Relaxed structures: Pnma CaZrO3(001) on P-62m CaP(10-10)

1 cell of CaZrO3(001) on 1 of CaP(10-10), with [100] along [0001]; the film is strained by −1.1% and −4.7% in the plane and +2.0% along its normal. The learned potential PET-MAD placed the film on the substrate, for up to three pairs of terminations. DFT then relaxed up to 6 Å on each side of the interface, with the rest of the substrate held and the rest of the film rigid, and the same atoms of each slab alone.

The interface (38 Ca, 42 O, 24 P and 14 Zr atoms), relaxed in r2SCAN+rVV10:
118
Lattice="5.7042 0 0 0 7.626 0 0 0 60.48" pbc="T T F"
Ca 2.852 5.466 7.907
P 1.105 7.566 7.941
P 4.591 7.575 7.94
Ca 0.001 2.434 8.183
P 1.726 3.79 10.027
P 3.979 3.786 10.024
Ca 2.852 1.046 10.074
Ca 5.702 6.144 10.143
Ca 0 2.622 12.137
P 1.147 0 12.287
P 4.557 0 12.287
Ca 2.852 5.176 12.447
Ca 2.852 1.363 14.329
P 1.147 3.813 14.488
P 4.557 3.813 14.488
Ca 0 6.451 14.655
P 1.734 0 16.69
P 3.97 0 16.69
Ca 0 2.349 16.69
Ca 2.852 4.9 16.69
Ca 0 6.451 18.725
P 1.147 3.813 18.891
P 4.557 3.813 18.891
Ca 2.852 1.363 19.051
Ca 2.852 5.176 20.933
P 1.147 0 21.093
P 4.557 0 21.093
Ca 0 2.638 21.26
Ca 2.852 1.087 23.294
P 1.734 3.813 23.294
P 3.97 3.813 23.294
Ca 0 6.162 23.294
Ca 0 2.638 25.329
P 1.147 0 25.496
P 4.557 0 25.496
Ca 2.852 5.176 25.655
Ca 2.847 1.367 27.492
P 1.151 3.795 27.731
P 4.547 3.794 27.735
Ca 5.7 6.416 27.808
P 3.964 7.589 29.718
P 1.713 7.594 29.793
Ca 0.005 2.346 29.943
Ca 2.831 4.878 29.991
Ca 5.677 6.435 31.819
Ca 2.892 1.25 32.044
P 1.132 3.741 32.294
P 4.539 3.703 32.315
O 4.248 7.474 33.213
O 1.211 6.952 33.662
Ca 0.082 1.323 34.291
O 2.426 1.618 34.274
Ca 5.579 5.443 34.727
Zr 2.896 7.27 34.734
Zr 3.064 3.41 34.812
O 3.27 5.358 35.291
O 4.837 3.037 35.686
O 4.7 0.102 35.927
O 2.049 3.181 36.55
O 1.974 7.612 36.582
O 0.393 5.362 36.879
Ca 3.336 1.513 37.542
Zr 0.216 3.457 37.565
Ca 2.763 5.402 37.61
Zr 0.189 7.293 37.557
O 5.628 1.573 38.234
O 4.2 3.894 38.682
O 4.203 6.821 38.74
O 1.324 3.901 39.267
O 1.324 6.823 39.267
O 2.769 1.549 39.733
Ca 5.596 5.362 40.343
Zr 3.031 3.455 40.405
Zr 3.032 7.269 40.406
Ca 0.466 1.55 40.467
O 3.293 5.362 41.078
O 4.738 0.089 41.546
O 4.737 3.01 41.544
O 1.887 0.089 42.107
O 1.885 3.01 42.107
O 0.441 5.362 42.573
Ca 3.318 1.55 43.184
Zr 0.179 3.455 43.246
Zr 0.18 7.269 43.246
Ca 2.744 5.363 43.308
O 5.621 1.549 43.919
O 4.177 3.902 44.385
O 4.176 6.823 44.386
O 1.324 3.901 44.948
O 1.324 6.823 44.948
O 2.769 1.549 45.414
Ca 5.596 5.362 46.025
Ca 0.466 1.55 46.148
Zr 3.031 3.455 46.086
Zr 3.032 7.269 46.087
O 3.293 5.362 46.759
O 4.738 0.089 47.227
O 4.737 3.01 47.225
O 1.861 0.116 47.758
O 1.86 2.983 47.758
O 0.427 5.362 48.274
Ca 3.34 1.55 48.802
Zr 0.223 3.45 48.959
Ca 2.731 5.364 48.957
Zr 0.223 7.274 48.959
O 5.561 1.549 49.647
O 4.075 3.806 49.947
O 4.08 6.913 49.952
O 1.419 3.801 50.578
O 1.421 6.926 50.578
Zr 3.312 3.534 51.765
Zr 3.313 7.194 51.766
Ca 0.434 1.552 51.856
O 2.728 1.551 51.949
Ca 0.478 5.366 52.079
O 2.743 5.365 52.522
O 5.062 3.415 52.593
O 5.064 7.316 52.594

The strained slab of Pnma CaZrO3(001) alone (14 Ca, 42 O and 14 Zr atoms), relaxed in r2SCAN+rVV10:
70
Lattice="5.7042 0 0 0 7.626 0 0 0 32" pbc="T T F"
O 3.324 1.545 6.727
O 1.001 3.493 6.652
O 1.001 7.222 6.651
Ca 5.585 1.544 7.177
O 3.322 5.357 7.316
Ca 5.627 5.358 7.397
Zr 2.751 3.373 7.477
Zr 2.751 7.342 7.477
O 4.637 3.118 8.668
O 4.638 7.596 8.668
O 1.98 0.005 9.29
O 1.98 3.083 9.289
O 0.515 5.357 9.598
Ca 3.34 1.544 10.285
Zr 0.145 3.456 10.29
Zr 0.145 7.258 10.29
Ca 2.728 5.357 10.44
O 5.642 1.544 10.966
O 4.198 3.922 11.48
O 4.198 6.793 11.481
O 1.322 3.896 12.022
O 1.323 6.818 12.022
O 2.767 1.544 12.488
Ca 5.594 5.357 13.098
Ca 0.464 1.544 13.222
Zr 3.029 3.45 13.16
Zr 3.03 7.264 13.161
O 3.291 5.357 13.833
O 4.736 0.084 14.301
O 4.735 3.004 14.299
O 1.885 0.083 14.862
O 1.883 3.004 14.862
O 0.439 5.357 15.328
Ca 3.316 1.544 15.939
Zr 0.177 3.45 16.001
Zr 0.178 7.264 16.001
Ca 2.743 5.357 16.063
O 5.619 1.544 16.674
O 4.175 3.897 17.14
O 4.174 6.818 17.141
O 1.322 3.896 17.703
O 1.323 6.818 17.703
O 2.767 1.544 18.169
Zr 3.029 3.45 18.841
Ca 5.594 5.357 18.78
Zr 3.03 7.264 18.842
Ca 0.464 1.544 18.904
O 3.291 5.357 19.514
O 4.736 0.084 19.982
O 4.735 3.004 19.98
O 1.86 0.11 20.513
O 1.858 2.977 20.513
O 0.425 5.357 21.029
Ca 3.338 1.545 21.557
Zr 0.221 3.445 21.714
Ca 2.729 5.359 21.712
Zr 0.221 7.269 21.714
O 5.559 1.544 22.401
O 4.073 3.801 22.702
O 4.078 6.908 22.707
O 1.417 3.796 23.334
O 1.419 6.921 23.333
Zr 3.31 3.528 24.52
Zr 3.311 7.189 24.521
Ca 0.432 1.547 24.611
O 2.726 1.546 24.704
Ca 0.476 5.361 24.834
O 5.06 3.409 25.348
O 2.741 5.36 25.277
O 5.062 7.31 25.349
